Relaxed structures from a DFT study of interstitial H at the 90° Shockley partial in Ge (Fd-3m)

They can include metastable forms and reference structures, such as a clean host or a free molecule. Learned potentials proposed many of the starting structures, and made any amorphous part.

The defect in the dipole's cell (Ge576H, charge +1), relaxed in r2SCAN:
577
Lattice="19.6782 -19.7375 0.0104 21.9969 19.7375 -0.0297 0 0 16.0607" pbc="T T T"
Ge 20.519 -16.856 0.012
Ge 22.798 -16.017 0.012
Ge 22.703 -13.56 0.009
Ge 18.074 -12.728 0.011
Ge 24.981 -12.693 0.006
Ge 11.008 -10.288 0.013
Ge 18.03 -10.262 0.007
Ge 24.95 -10.252 0.003
Ge 20.352 -9.447 0.006
Ge 20.374 -6.985 0.007
Ge 27.268 -6.996 -0.006
Ge 15.733 -6.157 0.001
Ge 22.698 -6.165 0.003
Ge 29.576 -6.197 0.017
Ge 8.612 -6.144 0.008
Ge 29.605 -3.752 0.024
Ge 15.832 -3.688 0.002
Ge 22.795 -3.704 0.003
Ge 3.832 -2.878 0.02
Ge 18.204 -2.878 0.001
Ge 25.126 -2.884 -0.007
Ge 18.516 -0.426 0.009
Ge 1.135 0.414 0.03
Ge 20.849 0.418 -0.011
Ge 7.678 2.917 -0.006
Ge 21.143 2.87 0.001
Ge 14.357 3.021 0.016
Ge 23.488 3.703 -0.003
Ge 16.659 3.767 0.003
Ge 30.642 6.104 0.014
Ge 16.72 6.203 0.006
Ge 23.603 6.164 -0.002
Ge 19.025 7.009 -0.002
Ge 25.944 6.976 -0.002
Ge 25.98 9.445 -0.003
Ge 12.16 9.458 -0.013
Ge 19.046 9.457 0.001
Ge 14.458 10.256 0.024
Ge 21.35 10.283 -0.008
Ge 28.312 10.261 0.007
Ge 21.316 12.739 -0.01
Ge 28.29 12.74 -0.005
Ge 16.719 13.51 -0.014
Ge 23.62 13.564 -0.012
Ge 23.526 16.024 -0.014
Ge 18.899 16.83 -0.016
Ge 3.501 -0.414 0.081
Ge 7.952 0.449 0.071
Ge 14.433 12.689 0.058
Ge 31.917 -2.985 0.157
Ge 13.924 0.643 0.275
Ge 32.477 -0.636 0.677
Ge 11.605 0.65 1.304
Ge 34.786 -0.618 1.73
Ge 11.044 3.002 1.841
Ge 12.198 -6.081 1.942
Ge 12.233 -3.576 1.875
Ge 24.328 0.403 1.938
Ge 8.72 7.068 1.937
Ge 17.076 -16.856 2.021
Ge 19.365 -16.012 2.023
Ge 19.246 -13.556 2.018
Ge 26.129 -13.527 1.999
Ge 14.552 -12.761 2.017
Ge 21.547 -12.731 2.014
Ge 14.519 -10.27 2.009
Ge 21.506 -10.275 2.011
Ge 28.379 -10.249 1.983
Ge 16.857 -9.45 2.019
Ge 30.692 -9.495 2.002
Ge 9.837 -9.434 2.024
Ge 23.807 -9.444 2.012
Ge 30.683 -7.076 2.01
Ge 16.879 -6.973 2.021
Ge 23.827 -6.995 2.011
Ge 9.844 -6.924 2.011
Ge 19.224 -6.166 2.017
Ge 26.135 -6.185 2.003
Ge 5.035 -3.688 2.034
Ge 19.324 -3.699 2.021
Ge 26.209 -3.737 2.005
Ge 28.519 -2.955 2.042
Ge 35.22 -3.011 2.011
Ge 21.672 -2.876 2.009
Ge 7.357 -2.827 2.043
Ge 14.677 -2.815 1.987
Ge 28.729 -0.505 1.956
Ge 21.957 -0.421 1.99
Ge 17.488 0.425 2.039
Ge 39.379 0.416 1.985
Ge 4.273 2.886 2.014
Ge 17.714 2.882 2.015
Ge 24.639 2.857 1.994
H 32.992 2.93 2.036
Ge 27.03 3.647 1.988
Ge 20.035 3.707 2.01
Ge 34.565 3.685 1.981
Ge 6.516 3.769 1.979
Ge 13.273 3.899 1.998
Ge 27.117 6.128 1.996
Ge 34.191 6.144 1.989
Ge 20.142 6.164 2.006
Ge 13.3 6.304 2.011
Ge 29.478 6.927 2.037
Ge 15.609 7.036 2.014
Ge 22.462 6.996 2.004
Ge 29.505 9.432 2.014
Ge 15.611 9.464 2.026
Ge 22.497 9.458 2.004
Ge 17.903 10.282 2.008
Ge 24.819 10.28 2.002
Ge 17.866 12.726 2.007
Ge 24.795 12.747 2
Ge 20.154 13.554 2
Ge 27.115 13.58 2.002
Ge 20.056 16.005 1.992
Ge 22.334 16.845 1.992
Ge 22.027 19.308 2.001
Ge 32.97 -6.279 2.103
Ge 15.175 -0.384 2.085
Ge 4.674 0.434 2.088
Ge 31.277 2.655 2.117
Ge 32.955 -3.854 2.165
Ge 7.088 -0.356 2.196
Ge 31.018 0.243 2.421
Ge 11.74 -0.356 3.607
Ge 35.776 0.344 3.831
Ge 11.13 -2.765 3.91
Ge 38.19 -0.441 3.936
Ge 27.641 0.365 3.95
Ge 9.89 3.855 3.862
Ge 9.875 6.278 3.921
Ge 20.528 -16.852 4.033
Ge 22.804 -16.009 4.032
Ge 15.748 -13.572 4.027
Ge 22.698 -13.559 4.024
Ge 18.068 -12.743 4.025
Ge 24.984 -12.729 4.017
Ge 11.007 -10.295 4.027
Ge 18.03 -10.277 4.022
Ge 24.941 -10.286 4.016
Ge 20.351 -9.458 4.02
Ge 27.233 -9.47 3.999
Ge 13.339 -9.425 4.01
Ge 20.376 -6.997 4.019
Ge 27.23 -7.044 4.011
Ge 13.352 -6.92 3.986
Ge 29.541 -6.315 4.015
Ge 22.695 -6.169 4.018
Ge 8.682 -6.055 4.03
Ge 15.715 -6.128 4.027
Ge 29.561 -3.912 4.031
Ge 36.336 -3.769 4.043
Ge 22.792 -3.713 4.014
Ge 15.786 -3.647 4.035
Ge 8.671 -3.533 4.023
Ge 3.802 -2.888 4.031
Ge 18.18 -2.863 4.03
Ge 25.113 -2.893 4.01
Ge 3.481 -0.424 4.037
Ge 25.327 -0.436 3.988
Ge 1.156 0.423 4.011
Ge 20.866 0.416 4.034
Ge 28.106 2.802 4.049
Ge 35.574 2.816 4.038
Ge 14.293 2.909 3.981
Ge 21.156 2.871 4.014
Ge 7.626 3.016 4.014
Ge 16.604 3.713 4.018
Ge 23.503 3.7 4.004
Ge 37.879 3.699 4.005
Ge 16.697 6.167 4.02
Ge 23.615 6.167 4.006
Ge 32.999 6.931 4.026
Ge 19.006 6.985 4.012
Ge 25.96 6.981 4.003
Ge 12.162 7.073 4.015
Ge 19.035 9.437 4.011
Ge 12.154 9.491 4.022
Ge 25.999 9.461 4.004
Ge 14.466 10.246 4.041
Ge 21.338 10.271 4.012
Ge 28.337 10.296 4.013
Ge 21.306 12.728 4.009
Ge 28.337 12.793 4.004
Ge 16.719 13.525 4.024
Ge 23.609 13.553 4.005
Ge 23.506 16.01 3.999
Ge 18.905 16.844 3.999
Ge 18.495 -0.409 4.087
Ge 14.034 0.447 4.063
Ge 30.637 6.094 4.077
Ge 14.449 12.668 4.076
Ge 31.792 -3.018 4.189
Ge 30.537 3.592 4.224
Ge 8.052 0.628 4.3
Ge 31.212 -0.676 4.745
Ge 10.361 0.64 5.342
Ge 28.895 -0.658 5.762
Ge 39.36 0.408 5.945
Ge 10.924 2.982 5.87
Ge 19.349 -16.024 6.043
Ge 19.236 -13.566 6.038
Ge 26.127 -13.512 6.039
Ge 14.564 -12.735 6.031
Ge 21.539 -12.741 6.034
Ge 14.532 -10.258 6.015
Ge 21.497 -10.285 6.031
Ge 28.386 -10.26 6.001
Ge 23.799 -9.46 6.023
Ge 30.686 -9.464 6.038
Ge 9.837 -9.441 6.038
Ge 16.865 -9.444 6.026
Ge 16.891 -6.975 6.023
Ge 23.814 -7.013 6.026
Ge 30.679 -7.044 6.047
Ge 9.844 -6.936 6.034
Ge 19.233 -6.167 6.025
Ge 26.119 -6.211 6.019
Ge 12.192 -6.089 6.01
Ge 26.171 -3.776 6.023
Ge 5.017 -3.711 6.028
Ge 19.337 -3.706 6.025
Ge 12.22 -3.586 5.985
Ge 28.473 -3.037 6.012
Ge 21.683 -2.876 6.024
Ge 35.168 -2.924 6.027
Ge 7.319 -2.824 6.019
Ge 34.894 -0.455 5.952
Ge 21.973 -0.424 6.036
Ge 24.305 0.42 6.019
Ge 4.279 2.898 6.029
Ge 17.701 2.875 6.029
Ge 24.611 2.873 6.027
Ge 13.233 3.744 5.997
Ge 20.031 3.699 6.02
Ge 26.976 3.687 6.038
Ge 34.318 3.676 6.031
Ge 6.527 3.792 6.043
Ge 13.268 6.189 6.006
Ge 20.139 6.161 6.02
Ge 27.105 6.157 6.021
Ge 34.241 6.15 6.021
Ge 8.736 7.045 5.957
Ge 15.574 6.992 6.028
Ge 22.464 6.985 6.016
Ge 15.594 9.432 6.045
Ge 22.497 9.447 6.016
Ge 29.496 9.456 6.029
Ge 17.894 10.25 6.019
Ge 24.819 10.266 6.014
Ge 17.869 12.692 6.016
Ge 24.789 12.733 6.01
Ge 20.149 13.556 6.014
Ge 27.107 13.561 6.011
Ge 20.061 16.014 6.011
Ge 22.343 16.85 6.008
Ge 22.047 19.316 5.983
Ge 17.054 -16.865 6.05
Ge 32.978 -6.272 6.09
Ge 32.952 -3.851 6.146
Ge 14.632 -2.813 6.068
Ge 6.806 -0.385 6.129
Ge 4.504 0.431 6.068
Ge 17.316 0.43 6.096
Ge 31.999 2.788 6.148
Ge 29.461 6.968 6.057
Ge 14.891 -0.345 6.203
Ge 32.614 0.378 6.431
Ge 10.23 -0.39 7.62
Ge 10.852 -2.802 7.916
Ge 27.933 0.34 7.857
Ge 36.042 0.38 7.925
Ge 9.894 3.842 7.911
Ge 22.8 -16.017 8.047
Ge 15.744 -13.562 8.044
Ge 22.703 -13.56 8.041
Ge 18.062 -12.734 8.044
Ge 24.981 -12.693 8.038
Ge 11.01 -10.293 8.046
Ge 18.026 -10.267 8.04
Ge 24.951 -10.251 8.034
Ge 13.347 -9.452 8.025
Ge 20.348 -9.449 8.038
Ge 27.252 -9.435 8.009
Ge 13.378 -6.964 8.001
Ge 20.374 -6.987 8.039
Ge 27.268 -6.996 8.026
Ge 15.732 -6.158 8.033
Ge 22.698 -6.165 8.035
Ge 29.575 -6.197 8.049
Ge 8.612 -6.144 8.039
Ge 36.322 -3.795 8.011
Ge 8.529 -3.667 8.028
Ge 15.832 -3.688 8.033
Ge 22.799 -3.703 8.036
Ge 18.203 -2.878 8.033
Ge 25.13 -2.881 8.027
Ge 18.515 -0.426 8.041
Ge 25.509 -0.436 7.961
Ge 38.346 -0.437 7.985
Ge 20.848 0.418 8.022
Ge 28.203 2.807 7.986
Ge 35.533 2.818 8.034
Ge 7.679 2.917 8.025
Ge 21.141 2.871 8.034
Ge 14.356 3.021 8.046
Ge 23.486 3.703 8.036
Ge 37.836 3.709 8.026
Ge 16.657 3.768 8.033
Ge 30.651 6.09 8.043
Ge 16.719 6.204 8.036
Ge 23.605 6.164 8.029
Ge 9.868 6.263 7.965
Ge 32.999 6.939 8.022
Ge 12.166 7.037 8.009
Ge 19.024 7.01 8.029
Ge 25.947 6.975 8.032
Ge 25.98 9.445 8.028
Ge 12.16 9.457 8.017
Ge 19.045 9.457 8.031
Ge 21.349 10.283 8.023
Ge 28.313 10.261 8.04
Ge 21.315 12.74 8.021
Ge 28.29 12.739 8.025
Ge 16.719 13.508 8.015
Ge 23.619 13.564 8.019
Ge 23.525 16.024 8.018
Ge 18.895 16.833 8.015
Ge 20.521 -16.856 8.051
Ge 29.607 -3.752 8.058
Ge 3.831 -2.878 8.051
Ge 3.5 -0.415 8.113
Ge 1.135 0.414 8.063
Ge 7.953 0.448 8.102
Ge 30.618 3.587 8.071
Ge 14.459 10.254 8.054
Ge 14.433 12.686 8.089
Ge 31.917 -2.99 8.184
Ge 13.924 0.643 8.305
Ge 32.481 -0.648 8.712
Ge 11.605 0.65 9.335
Ge 34.792 -0.632 9.752
Ge 12.233 -3.576 9.905
Ge 11.045 3.002 9.871
Ge 19.243 -13.557 10.048
Ge 26.13 -13.527 10.029
Ge 14.51 -12.792 10.048
Ge 21.545 -12.73 10.045
Ge 14.506 -10.296 10.04
Ge 21.507 -10.274 10.042
Ge 28.379 -10.249 10.013
Ge 16.844 -9.462 10.049
Ge 30.692 -9.496 10.033
Ge 23.809 -9.439 10.043
Ge 30.683 -7.078 10.04
Ge 23.833 -6.988 10.041
Ge 9.845 -6.925 10.042
Ge 19.22 -6.17 10.048
Ge 26.143 -6.171 10.034
Ge 12.198 -6.081 9.973
Ge 26.232 -3.718 10.036
Ge 35.22 -3.02 10.039
Ge 21.672 -2.876 10.04
Ge 14.676 -2.815 10.017
Ge 28.801 -0.454 9.991
Ge 21.959 -0.421 10.021
Ge 24.331 0.405 9.969
Ge 39.371 0.419 10.016
Ge 4.278 2.885 10.044
Ge 17.711 2.882 10.046
Ge 24.652 2.858 10.024
Ge 34.174 3.533 10.027
Ge 27.048 3.645 10.019
Ge 20.03 3.708 10.041
Ge 6.519 3.769 10.01
Ge 13.273 3.899 10.028
Ge 27.126 6.127 10.026
Ge 34.165 6.054 10.021
Ge 20.142 6.165 10.037
Ge 13.3 6.304 10.041
Ge 15.608 7.036 10.045
Ge 22.462 6.997 10.035
Ge 8.721 7.067 9.968
Ge 29.508 9.427 10.044
Ge 22.497 9.458 10.034
Ge 17.903 10.283 10.039
Ge 24.819 10.281 10.032
Ge 17.865 12.726 10.037
Ge 24.795 12.747 10.03
Ge 20.152 13.555 10.03
Ge 27.115 13.58 10.032
Ge 20.052 16.006 10.022
Ge 22.331 16.846 10.022
Ge 22.02 19.308 10.032
Ge 17.054 -16.854 10.051
Ge 19.349 -16.013 10.054
Ge 9.838 -9.435 10.055
Ge 16.875 -6.982 10.052
Ge 32.969 -6.282 10.134
Ge 5.036 -3.689 10.064
Ge 19.323 -3.702 10.051
Ge 28.544 -2.916 10.073
Ge 7.357 -2.827 10.073
Ge 15.175 -0.384 10.115
Ge 4.675 0.433 10.118
Ge 17.487 0.425 10.069
Ge 31.713 2.758 10.143
Ge 29.488 6.922 10.067
Ge 15.611 9.463 10.057
Ge 32.955 -3.859 10.193
Ge 7.088 -0.356 10.227
Ge 31.095 0.352 10.442
Ge 11.74 -0.356 11.637
Ge 11.13 -2.765 11.94
Ge 35.761 0.35 11.855
Ge 9.892 3.854 11.892
Ge 15.737 -13.582 12.047
Ge 24.985 -12.728 12.046
Ge 24.942 -10.285 12.045
Ge 20.348 -9.459 12.049
Ge 27.234 -9.467 12.028
Ge 13.337 -9.426 12.037
Ge 20.377 -6.998 12.049
Ge 27.233 -7.04 12.04
Ge 13.352 -6.921 12.015
Ge 29.543 -6.31 12.043
Ge 22.696 -6.167 12.047
Ge 22.797 -3.711 12.043
Ge 25.118 -2.887 12.038
Ge 25.341 -0.43 12.014
Ge 38.177 -0.44 11.965
Ge 1.154 0.423 12.039
Ge 27.656 0.378 11.968
Ge 35.494 2.821 12.003
Ge 14.292 2.909 12.012
Ge 21.154 2.872 12.042
Ge 7.627 3.016 12.045
Ge 16.602 3.714 12.049
Ge 23.5 3.7 12.027
Ge 37.818 3.687 12.017
Ge 23.617 6.167 12.035
Ge 9.876 6.277 11.952
Ge 32.999 6.928 12.036
Ge 19.006 6.986 12.043
Ge 25.963 6.982 12.029
Ge 12.162 7.072 12.045
Ge 19.035 9.438 12.042
Ge 26 9.461 12.033
Ge 21.338 10.271 12.042
Ge 28.338 10.296 12.041
Ge 21.306 12.728 12.038
Ge 28.338 12.793 12.034
Ge 23.608 13.553 12.035
Ge 23.505 16.01 12.028
Ge 18.902 16.846 12.029
Ge 20.531 -16.852 12.053
Ge 22.806 -16.008 12.058
Ge 22.699 -13.559 12.052
Ge 18.057 -12.748 12.051
Ge 11.009 -10.299 12.056
Ge 18.026 -10.282 12.05
Ge 8.682 -6.055 12.06
Ge 15.714 -6.129 12.056
Ge 29.567 -3.906 12.057
Ge 36.334 -3.771 12.074
Ge 15.786 -3.647 12.064
Ge 8.671 -3.534 12.053
Ge 3.802 -2.889 12.061
Ge 18.179 -2.863 12.059
Ge 3.48 -0.425 12.066
Ge 18.494 -0.409 12.116
Ge 14.033 0.447 12.094
Ge 20.865 0.417 12.063
Ge 28.157 2.809 12.065
Ge 30.645 6.082 12.108
Ge 16.697 6.167 12.051
Ge 12.154 9.49 12.052
Ge 14.466 10.246 12.073
Ge 14.448 12.668 12.108
Ge 16.718 13.524 12.056
Ge 31.796 -3.008 12.213
Ge 30.605 3.578 12.174
Ge 8.053 0.628 12.331
Ge 31.229 -0.657 12.745
Ge 10.361 0.64 13.373
Ge 28.908 -0.652 13.775
Ge 10.924 2.982 13.901
Ge 17.056 -16.865 14.041
Ge 14.532 -10.257 14.042
Ge 28.387 -10.259 14.031
Ge 26.121 -6.208 14.047
Ge 12.192 -6.089 14.039
Ge 12.22 -3.586 14.015
Ge 28.479 -3.03 14.037
Ge 7.319 -2.824 14.049
Ge 34.892 -0.454 13.98
Ge 24.305 0.42 14.04
Ge 39.358 0.407 13.968
Ge 24.611 2.873 14.045
Ge 13.233 3.744 14.029
Ge 20.031 3.7 14.048
Ge 26.976 3.688 14.032
Ge 34.317 3.676 14.042
Ge 13.268 6.189 14.037
Ge 20.139 6.161 14.05
Ge 27.104 6.157 14.05
Ge 34.241 6.15 14.035
Ge 8.736 7.046 13.986
Ge 22.464 6.985 14.044
Ge 22.497 9.447 14.046
Ge 24.819 10.266 14.043
Ge 17.869 12.693 14.048
Ge 24.789 12.733 14.039
Ge 20.149 13.555 14.044
Ge 27.107 13.56 14.04
Ge 20.061 16.013 14.038
Ge 22.343 16.85 14.038
Ge 22.046 19.316 14.011
Ge 19.351 -16.024 14.058
Ge 19.236 -13.565 14.061
Ge 26.128 -13.511 14.069
Ge 14.564 -12.735 14.052
Ge 21.539 -12.74 14.061
Ge 21.497 -10.284 14.059
Ge 23.8 -9.458 14.052
Ge 30.686 -9.463 14.068
Ge 9.836 -9.441 14.063
Ge 16.866 -9.444 14.054
Ge 16.891 -6.975 14.052
Ge 23.815 -7.011 14.055
Ge 30.679 -7.043 14.075
Ge 9.844 -6.935 14.063
Ge 32.976 -6.266 14.121
Ge 19.233 -6.166 14.054
Ge 26.176 -3.773 14.05
Ge 5.018 -3.711 14.057
Ge 19.337 -3.705 14.053
Ge 21.683 -2.876 14.051
Ge 35.168 -2.923 14.06
Ge 14.632 -2.813 14.098
Ge 21.974 -0.423 14.063
Ge 4.505 0.431 14.097
Ge 17.316 0.43 14.126
Ge 4.279 2.898 14.057
Ge 17.701 2.875 14.059
Ge 6.527 3.792 14.072
Ge 15.574 6.992 14.059
Ge 29.46 6.968 14.076
Ge 15.594 9.432 14.076
Ge 29.496 9.456 14.058
Ge 17.894 10.25 14.051
Ge 32.95 -3.843 14.175
Ge 6.807 -0.385 14.159
Ge 14.891 -0.345 14.233
Ge 31.997 2.788 14.157
Ge 32.608 0.38 14.456
Ge 10.23 -0.39 15.65
Ge 10.852 -2.802 15.946
Ge 27.924 0.33 15.872
Ge 9.893 3.842 15.942
Ge 27.252 -9.435 16.039
Ge 13.378 -6.962 16.03
Ge 36.323 -3.791 16.043
Ge 25.499 -0.439 15.986
Ge 38.356 -0.441 16.015
Ge 36.05 0.365 15.954
Ge 28.151 2.802 15.999
Ge 35.621 2.815 15.988
Ge 30.549 3.601 16.025
Ge 37.905 3.724 16.036
Ge 9.868 6.264 15.996
Ge 32.999 6.943 16.031
Ge 12.166 7.037 16.039
Ge 15.756 -13.551 16.063
Ge 13.348 -9.45 16.051
Ge 8.529 -3.667 16.058
